Relaxed crystal structures

KReO2F4 (P-421m), relaxed in r2SCAN+rVV10:
{"group": "P-42_1m", "cell": {"a": 5.419, "c": 9.398}, "sites": [["K", "2c", 0, 0.5, 0.1058], ["Re", "2c", 0, 0.5, 0.6904], ["O", "4e", 0.1726, 0.6726, 0.5794], ["F", "4e", 0.1624, 0.6624, 0.8587], ["F", "4e", 0.2594, 0.7594, 0.276]]}

CsReO2F4 (Cm), relaxed in r2SCAN+rVV10:
{"group": "Cm", "cell": {"a": 7.341, "b": 7.801, "c": 5.022, "beta": 101.78}, "sites": [["Cs", "2a", 0.5, 0, 0.5], ["Re", "2a", -0.0007, 0, 0], ["O", "4b", 0.0813, 0.1686, 0.2037], ["F", "4b", 0.8857, 0.1583, 0.7104], ["F", "2a", 0.7611, 0, 0.0819], ["F", "2a", 0.2, 0, 0.8211]]}

Cs2NbOF5 (I4mm), relaxed in r2SCAN+rVV10:
{"group": "I4mm", "cell": {"a": 6.231, "c": 9.545}, "sites": [["Cs", "4b", 0, 0.5, 0.25], ["Nb", "2a", 0, 0, 0.0089], ["O", "2a", 0, 0, 0.193], ["F", "2a", 0, 0, 0.7906], ["F", "8c", 0.2205, 0.2205, 0.9878]]}

CsWOF5 (Imm2), relaxed in r2SCAN+rVV10:
{"group": "Imm2", "cell": {"a": 5.731, "b": 6.172, "c": 10.367}, "sites": [["Cs", "2b", 0, 0.5, 0.25], ["W", "2a", 0, 0, 0.0179], ["O", "2a", 0, 0, 0.1833], ["F", "2a", 0, 0, 0.8256], ["F", "8e", 0.2299, 0.2144, 0.9992]]}

CsWOF5 (Cm), relaxed in r2SCAN+rVV10:
{"group": "Cm", "cell": {"a": 7.197, "b": 8.021, "c": 5.035, "beta": 101.41}, "sites": [["Cs", "2a", 0.5, 0, 0.5], ["W", "2a", 0.9937, 0, 0.0088], ["O", "2a", 0.7765, 0, 0.0991], ["F", "2a", 0.2473, 0, 0.9103], ["F", "4b", 0.1028, 0.1653, 0.2558], ["F", "4b", 0.9303, 0.1624, 0.7369]]}

KWOF5 (I4mm), relaxed in r2SCAN+rVV10:
{"group": "I4mm", "cell": {"a": 6.374, "c": 8.917}, "sites": [["K", "2a", 0, 0, 0.505], ["W", "2a", 0, 0, 0.0113], ["O", "2a", 0, 0, 0.2031], ["F", "2a", 0, 0, 0.7899], ["F", "8c", 0.2076, 0.2076, 0.9906]]}

KUOF5 (I4mm), relaxed in r2SCAN+rVV10:
{"group": "I4mm", "cell": {"a": 6.635, "c": 9.218}, "sites": [["K", "2a", 0, 0, 0.497], ["U", "2a", 0, 0, 0.0076], ["O", "2a", 0, 0, 0.2039], ["F", "2a", 0, 0, 0.7871], ["F", "8c", 0.2232, 0.2232, 1.0002]]}

Fr2PaOF5 (I4mm), relaxed in r2SCAN+rVV10:
{"group": "I4mm", "cell": {"a": 6.66, "c": 9.536}, "sites": [["Fr", "4b", 0, 0.5, 0.25], ["Pa", "2a", 0, 0, 0.0064], ["O", "2a", 0, 0, 0.2053], ["F", "2a", 0, 0, 0.7804], ["F", "8c", 0.2315, 0.2315, 0.994]]}

Fr2NbOF5 (I4mm), relaxed in r2SCAN+rVV10:
{"group": "I4mm", "cell": {"a": 6.365, "c": 9.717}, "sites": [["Fr", "4b", 0, 0.5, 0.25], ["Nb", "2a", 0, 0, 0.0093], ["O", "2a", 0, 0, 0.1901], ["F", "2a", 0, 0, 0.7949], ["F", "8c", 0.216, 0.216, 0.9887]]}

Fr2TaOF5 (I4mm), relaxed in r2SCAN+rVV10:
{"group": "I4mm", "cell": {"a": 6.331, "c": 9.867}, "sites": [["Fr", "4b", 0, 0.5, 0.25], ["Ta", "2a", 0, 0, 0.009], ["O", "2a", 0, 0, 0.189], ["F", "2a", 0, 0, 0.7982], ["F", "8c", 0.2163, 0.2163, 0.988]]}

Cs2TaOF5 (I4mm), relaxed in r2SCAN+rVV10:
{"group": "I4mm", "cell": {"a": 6.199, "c": 9.693}, "sites": [["Cs", "4b", 0, 0.5, 0.25], ["Ta", "2a", 0, 0, 0.0084], ["O", "2a", 0, 0, 0.1916], ["F", "2a", 0, 0, 0.7938], ["F", "8c", 0.2208, 0.2208, 0.9869]]}

Fr2TaOF5 (Cm), relaxed in r2SCAN+rVV10:
{"group": "Cm", "cell": {"a": 11.215, "b": 6.358, "c": 4.961, "beta": 90.71}, "sites": [["Fr", "2a", 0.3333, 0, 0.7], ["Fr", "2a", 0.6773, 0, 0.304], ["Ta", "2a", 0.0138, 0, 0.017], ["O", "2a", 0.1492, 0, 0.2058], ["F", "2a", 0.8546, 0, 0.7948], ["F", "4b", 0.9324, 0.2203, 0.218], ["F", "4b", 0.0648, 0.2191, 0.768]]}

Fr2TaOF5 (Cmc21), relaxed in r2SCAN+rVV10:
{"group": "Cmc2_1", "cell": {"a": 6.423, "b": 11.497, "c": 10.035}, "sites": [["Fr", "4a", 0, 0.3501, 0.872], ["Fr", "4a", 0, 0.0041, 0.6036], ["Ta", "4a", 0, 0.3138, 0.2722], ["O", "4a", 0, 0.1805, 0.3612], ["F", "4a", 0, 0.4631, 0.1542], ["F", "8b", 0.2187, 0.3949, 0.3696], ["F", "8b", 0.2116, 0.2646, 0.1442]]}

Fr2TaOF5 (P21/m), relaxed in r2SCAN+rVV10:
{"group": "P2_1/m", "cell": {"a": 11.206, "b": 6.358, "c": 4.966, "beta": 90.73}, "sites": [["Fr", "2e", 0.5787, 0.25, 0.6933], ["Fr", "2e", 0.9227, 0.25, 0.2981], ["Ta", "2e", 0.2598, 0.25, 0.0155], ["O", "2e", 0.3959, 0.25, 0.2027], ["F", "2e", 0.1009, 0.25, 0.7936], ["F", "4f", 0.1787, 0.4706, 0.2167], ["F", "4f", 0.3105, 0.4689, 0.7664]]}
